Relaxed point defects in Ag4TeSO4 (P213)

Each is one defect in a periodic cell, named by the atoms that it adds and removes. Nearby atoms may have rearranged, and its site needn't be the most stable one. Unless it was free, the lattice is the bulk crystal's, which may come from another functional.

N in place of one O atom (Ag32NO31S8Te8, charge -1), loosely relaxed in r2SCAN:
80
Lattice="8.7415 8.7415 0 8.7415 0 -8.7415 0 8.7415 -8.7415" pbc="T T T"
O 15.016 15.555 -15.522
O 11.206 11.165 -15.15
O 12.783 13.019 -15.085
Ag 8.994 9.62 -14.931
S 12.015 12.023 -14.284
Ag 14.937 13.343 -13.98
O 12.995 11.211 -13.506
Ag 7.862 6.906 -13.416
O 11.157 12.768 -13.327
O 6.762 8.995 -12.993
Ag 12.207 14.878 -12.86
O 8.518 10.635 -12.801
Ag 8.768 13.073 -12.674
Ag 10.551 8.505 -12.263
S 7.576 9.785 -12.024
Te 5.928 5.938 -11.554
Ag 13.307 12.3 -11.33
O 8.379 8.835 -11.202
O 6.708 10.599 -11.176
O 15.505 10.762 -11.236
O 9.092 4.465 -10.655
O 10.646 6.339 -10.668
O 10.642 15.042 -10.698
Ag 12.881 7.898 -10.572
Ag 4.07 7.795 -10.512
N 9.118 13.015 -10.482
Te 11.578 10.318 -10.368
S 9.843 5.454 -9.825
S 9.827 14.194 -9.781
Ag 6.887 4.208 -9.568
Ag 6.985 12.899 -9.634
O 8.816 15.094 -9.08
O 8.845 6.228 -9.032
Ag 5.247 10.587 -8.968
Ag 14.006 10.58 -9.029
O 10.702 4.696 -8.873
Ag 9.394 11.302 -8.884
Ag 8.699 8.582 -8.821
Ag 13.105 4.496 -8.706
Ag 12.953 13.158 -8.68
O 10.706 13.667 -8.669
Ag 9.602 2.529 -8.571
O 6.331 8.43 -8.577
O 15.035 8.441 -8.587
O 4.574 6.789 -8.387
O 13.217 6.867 -8.414
Ag 2.581 8.952 -7.886
Ag 11.287 9.156 -7.892
S 5.523 7.634 -7.612
S 14.191 7.675 -7.626
Te 7.21 2.823 -7.192
Te 7.163 11.565 -7.163
Ag 8.572 13.935 -6.96
O 6.383 6.806 -6.769
O 4.722 8.585 -6.79
O 13.423 8.653 -6.806
Ag 8.692 5.131 -6.741
O 4.08 4.239 -6.275
Ag 8.99 9.691 -6.262
O 11.178 11.189 -6.315
Te 1.572 7.177 -5.939
Te 10.32 7.261 -5.949
S 3.295 3.265 -5.462
Ag 6.244 4.621 -5.237
O 4.259 2.424 -4.699
Ag 7.927 6.94 -4.584
O 2.482 4.039 -4.479
Ag 4.45 8.85 -4.438
Ag 13.11 8.785 -4.418
Ag 0.105 4.318 -4.301
O 6.826 9.108 -4.277
Ag 3.542 6.211 -4.161
O 8.624 10.7 -4.062
Ag 10.496 8.425 -3.437
S 7.627 9.897 -3.299
Te 5.947 5.951 -2.796
Ag 4.643 3.516 -2.561
O 8.368 8.941 -2.431
Te 2.837 1.53 -1.57
Ag 8.697 8.631 -0.067

N in place of one O atom (Ag32NO31S8Te8, charge +1), loosely relaxed in r2SCAN:
80
Lattice="8.7415 8.7415 0 8.7415 0 -8.7415 0 8.7415 -8.7415" pbc="T T T"
Ag 13.146 13.118 -17.36
O 15.156 15.517 -15.513
O 11.147 11.211 -15.025
O 12.766 13.03 -14.975
Ag 9.019 9.596 -14.887
S 12.005 12.031 -14.171
Ag 14.901 13.348 -13.849
O 12.984 11.192 -13.426
Ag 7.885 6.891 -13.333
O 11.195 12.783 -13.162
O 6.809 9.007 -12.983
Ag 8.876 13.013 -13.045
O 8.555 10.655 -12.778
Ag 12.248 14.937 -12.753
Ag 10.587 8.483 -12.226
S 7.603 9.807 -12.009
Te 5.946 5.948 -11.459
O 8.403 8.872 -11.17
O 6.709 10.618 -11.175
O 15.518 10.791 -11.187
Ag 13.282 12.309 -11.231
O 10.034 15.218 -11.056
N 8.082 13.597 -10.868
O 9.203 4.544 -10.7
O 10.812 6.375 -10.676
Ag 4.168 7.963 -10.565
Ag 13.064 7.876 -10.497
Te 11.576 10.26 -10.303
S 9.296 14.392 -10.108
S 9.947 5.519 -9.852
Ag 7.058 4.09 -9.637
O 10.161 13.319 -9.582
Ag 7.156 12.356 -9.328
O 8.956 6.335 -9.103
Ag 14.017 10.537 -9.001
O 8.738 15.197 -8.991
O 10.763 4.755 -8.868
Ag 8.654 8.703 -8.805
Ag 17.408 8.816 -8.8
Ag 5.165 10.478 -8.785
Ag 4.477 4.441 -8.575
O 6.273 8.337 -8.584
O 15.073 8.399 -8.593
Ag 9.681 2.629 -8.501
O 13.384 6.701 -8.434
O 4.431 6.788 -8.407
Ag 9.648 11.347 -8.358
Ag 11.325 8.923 -7.93
Ag 2.566 9.009 -7.878
S 5.439 7.562 -7.623
S 14.286 7.577 -7.629
Te 7.222 2.779 -7.183
Ag 8.655 5.166 -6.96
Ag 8.414 13.905 -6.965
Te 7.105 11.38 -6.871
O 6.272 6.665 -6.821
O 4.706 8.53 -6.76
O 13.45 8.502 -6.821
O 11.233 11.228 -6.38
O 4.058 4.346 -6.267
Ag 9.077 9.55 -6.144
Te 10.442 7.179 -5.967
Te 1.567 7.16 -5.908
S 3.322 3.299 -5.487
Ag 6.247 4.598 -5.241
Ag 7.916 7.067 -4.918
O 4.325 2.468 -4.772
Ag 4.434 0.09 -4.48
O 2.487 3.999 -4.47
Ag 4.437 8.826 -4.393
Ag 0.116 4.292 -4.321
O 6.779 9.142 -4.224
Ag 3.465 6.121 -3.992
O 8.635 10.678 -4.013
Ag 10.559 8.601 -3.51
S 7.618 9.899 -3.246
Te 6.385 5.978 -2.861
Ag 4.847 3.62 -2.6
O 8.351 8.932 -2.397
Te 2.893 1.671 -1.57

N in place of one O atom (Ag32NO31S8Te8, atomic moments summing to 0.8 μB), loosely relaxed in r2SCAN:
80
Lattice="8.7415 8.7415 0 8.7415 0 -8.7415 0 8.7415 -8.7415" pbc="T T T"
O 15.047 15.539 -15.533
O 11.175 11.18 -15.104
O 12.776 13.017 -15.054
Ag 8.986 9.611 -14.909
S 12 12.03 -14.246
Ag 14.932 13.346 -13.987
O 12.976 11.213 -13.47
Ag 7.877 6.915 -13.36
O 11.158 12.797 -13.284
O 6.791 9.021 -12.972
Ag 12.254 14.917 -12.89
O 8.539 10.665 -12.768
Ag 8.807 13.045 -12.674
Ag 10.554 8.495 -12.248
S 7.594 9.81 -11.995
Te 5.948 5.937 -11.546
Ag 13.34 12.278 -11.304
O 8.396 8.862 -11.172
O 6.721 10.623 -11.151
O 15.516 10.731 -11.221
O 10.537 14.934 -10.828
O 9.098 4.464 -10.65
O 10.656 6.338 -10.655
Ag 4.143 7.856 -10.553
Ag 12.884 7.862 -10.573
Te 11.607 10.294 -10.355
N 9.064 12.965 -10.446
S 9.848 5.453 -9.819
S 9.81 14.199 -9.78
Ag 6.949 12.881 -9.651
Ag 6.92 4.182 -9.569
O 8.805 15.088 -9.106
O 8.844 6.22 -9.025
Ag 14.017 10.574 -8.998
O 10.7 4.692 -8.861
Ag 5.228 10.563 -8.94
Ag 9.419 11.271 -8.882
Ag 8.696 8.555 -8.794
Ag 4.265 4.433 -8.661
Ag 13.069 4.459 -8.692
O 10.723 13.695 -8.717
O 6.324 8.429 -8.579
O 15.039 8.417 -8.606
Ag 9.606 2.545 -8.538
O 4.545 6.81 -8.411
O 13.25 6.813 -8.429
Ag 2.559 8.963 -7.872
Ag 11.291 9.127 -7.871
S 5.504 7.632 -7.619
S 14.209 7.64 -7.642
Te 7.202 2.806 -7.167
Te 7.195 11.58 -7.207
Ag 8.547 13.976 -6.916
Ag 8.666 5.133 -6.757
O 6.354 6.788 -6.783
O 4.713 8.59 -6.795
O 13.424 8.609 -6.827
O 4.07 4.249 -6.282
O 11.163 11.201 -6.342
Ag 8.983 9.678 -6.24
Te 1.566 7.198 -5.932
Te 10.314 7.259 -5.935
S 3.277 3.272 -5.479
Ag 6.242 4.6 -5.23
O 4.237 2.426 -4.712
Ag 7.913 6.918 -4.594
Ag 4.413 0.067 -4.456
O 2.463 4.044 -4.496
Ag 4.454 8.845 -4.436
Ag 0.092 4.311 -4.275
O 6.836 9.083 -4.269
Ag 3.54 6.203 -4.182
O 8.617 10.692 -4.069
Ag 10.547 8.483 -3.465
S 7.637 9.876 -3.294
Te 5.945 5.943 -2.82
Ag 4.617 3.508 -2.574
O 8.404 8.927 -2.439
Te 2.822 1.542 -1.552
Ag 8.666 8.664 -0.064

N in place of one O atom (Ag32NO31S8Te8, charge +3), loosely relaxed in r2SCAN:
80
Lattice="8.7415 8.7415 0 8.7415 0 -8.7415 0 8.7415 -8.7415" pbc="T T T"
Ag 13.14 13.114 -17.344
O 15.231 15.534 -15.571
O 11.151 11.217 -15.049
O 12.762 13.049 -14.99
Ag 8.999 9.666 -14.895
S 11.981 12.056 -14.186
Ag 14.872 13.371 -13.862
O 12.955 11.237 -13.408
Ag 7.868 6.871 -13.298
O 11.141 12.824 -13.214
Ag 8.808 13.078 -13.133
Ag 13.176 8.88 -13.041
O 6.854 9.035 -13.006
O 8.557 10.729 -12.767
Ag 12.266 14.944 -12.768
Ag 10.564 8.541 -12.259
S 7.625 9.841 -12.02
Te 5.953 5.974 -11.451
O 8.442 8.915 -11.185
O 6.7 10.615 -11.176
O 15.482 10.688 -11.151
Ag 13.321 12.318 -11.241
O 10.052 15.128 -11.18
N 8.162 13.49 -10.945
O 10.848 6.273 -10.759
O 9.175 4.506 -10.709
Ag 4.216 7.983 -10.562
Ag 12.712 7.884 -10.368
Te 11.547 10.352 -10.306
S 9.387 14.346 -10.155
S 9.963 5.474 -9.893
Ag 7.058 4.102 -9.643
O 10.261 13.319 -9.589
Ag 7.187 12.229 -9.429
O 9.009 6.342 -9.151
O 8.738 15.153 -9.105
Ag 14.027 10.565 -8.984
O 10.768 4.713 -8.896
Ag 8.669 8.701 -8.815
Ag 17.475 8.768 -8.762
Ag 5.145 10.468 -8.697
Ag 4.482 4.459 -8.573
O 13.567 6.689 -8.592
O 15.133 8.52 -8.553
Ag 9.664 2.619 -8.504
O 6.303 8.359 -8.482
O 4.468 6.796 -8.371
Ag 9.656 11.369 -8.316
Ag 11.337 8.983 -7.918
Ag 2.596 9.018 -7.829
S 14.356 7.591 -7.684
S 5.448 7.567 -7.554
Te 7.235 2.916 -7.142
Ag 8.67 5.275 -6.993
Ag 8.382 13.926 -7.007
O 13.417 8.401 -6.868
Te 7.134 11.421 -6.882
O 6.267 6.663 -6.734
O 4.691 8.523 -6.691
O 11.179 11.21 -6.37
O 4.01 4.328 -6.272
Ag 9.042 9.54 -6.143
Te 10.432 7.208 -5.959
Te 1.501 7.194 -5.928
S 3.27 3.287 -5.482
Ag 6.087 4.672 -5.155
O 4.275 2.458 -4.767
Ag 7.899 7.052 -4.826
Ag 4.482 0.079 -4.513
O 2.441 4.001 -4.472
Ag 8.813 12.99 -4.327
Ag 3.448 6.158 -4.138
O 6.781 8.954 -4.107
O 8.537 10.635 -4.045
Ag 10.62 8.628 -3.496
S 7.617 9.825 -3.196
Te 6.451 5.854 -2.699
Ag 4.793 3.569 -2.592
O 8.443 8.933 -2.355
Te 2.911 1.651 -1.535

N in place of one O atom (Ag32NO31S8Te8, charge +2, atomic moments summing to 0.8 μB), loosely relaxed in r2SCAN:
80
Lattice="8.7415 8.7415 0 8.7415 0 -8.7415 0 8.7415 -8.7415" pbc="T T T"
Ag 13.165 13.105 -17.355
O 15.192 15.507 -15.569
O 11.16 11.201 -15.036
O 12.76 13.041 -14.985
Ag 8.993 9.647 -14.895
S 11.993 12.044 -14.179
Ag 14.881 13.37 -13.854
O 12.973 11.226 -13.409
Ag 7.885 6.886 -13.321
O 11.155 12.801 -13.197
Ag 8.819 13.057 -13.13
Ag 13.167 8.865 -13.047
O 6.827 9.034 -13.01
O 8.553 10.703 -12.768
Ag 12.263 14.931 -12.759
Ag 10.556 8.542 -12.255
S 7.608 9.828 -12.023
Te 5.97 5.962 -11.448
O 8.412 8.893 -11.188
O 6.696 10.614 -11.179
Ag 13.315 12.337 -11.236
O 15.5 10.715 -11.139
O 10.081 15.156 -11.111
N 8.179 13.503 -10.936
O 10.87 6.276 -10.76
O 9.205 4.505 -10.706
Ag 4.203 7.974 -10.557
Ag 12.7 7.913 -10.355
Te 11.513 10.382 -10.319
S 9.375 14.349 -10.132
S 9.986 5.478 -9.892
Ag 7.072 4.086 -9.638
O 10.237 13.321 -9.548
Ag 7.165 12.266 -9.432
O 9.033 6.352 -9.16
O 8.725 15.155 -9.082
Ag 13.993 10.541 -9.006
O 10.79 4.724 -8.892
Ag 8.685 8.706 -8.823
Ag 17.457 8.786 -8.781
Ag 5.15 10.455 -8.728
Ag 4.511 4.451 -8.561
O 13.502 6.694 -8.563
O 15.118 8.477 -8.567
Ag 9.655 2.635 -8.481
O 6.309 8.343 -8.51
O 4.463 6.792 -8.372
Ag 9.618 11.369 -8.326
Ag 11.342 9.006 -7.913
Ag 2.59 9.03 -7.844
S 14.33 7.582 -7.681
S 5.456 7.563 -7.571
Te 7.213 2.878 -7.145
Ag 8.63 5.26 -7.01
Ag 8.408 13.916 -6.976
O 13.427 8.423 -6.859
Te 7.104 11.419 -6.895
O 6.281 6.658 -6.76
O 4.713 8.523 -6.707
O 11.198 11.227 -6.376
O 4.028 4.341 -6.258
Ag 9.027 9.532 -6.144
Te 10.431 7.186 -5.97
Te 1.529 7.198 -5.942
S 3.288 3.293 -5.477
Ag 6.127 4.677 -5.151
Ag 7.906 7.061 -4.851
O 4.286 2.453 -4.765
Ag 4.459 0.071 -4.505
O 2.461 4.001 -4.462
Ag 0.089 4.265 -4.324
Ag 3.489 6.155 -4.119
O 6.757 9.018 -4.128
O 8.554 10.644 -4.035
Ag 10.596 8.615 -3.52
S 7.611 9.843 -3.206
Te 6.464 5.867 -2.691
Ag 4.811 3.587 -2.596
O 8.415 8.919 -2.377
Te 2.877 1.663 -1.55
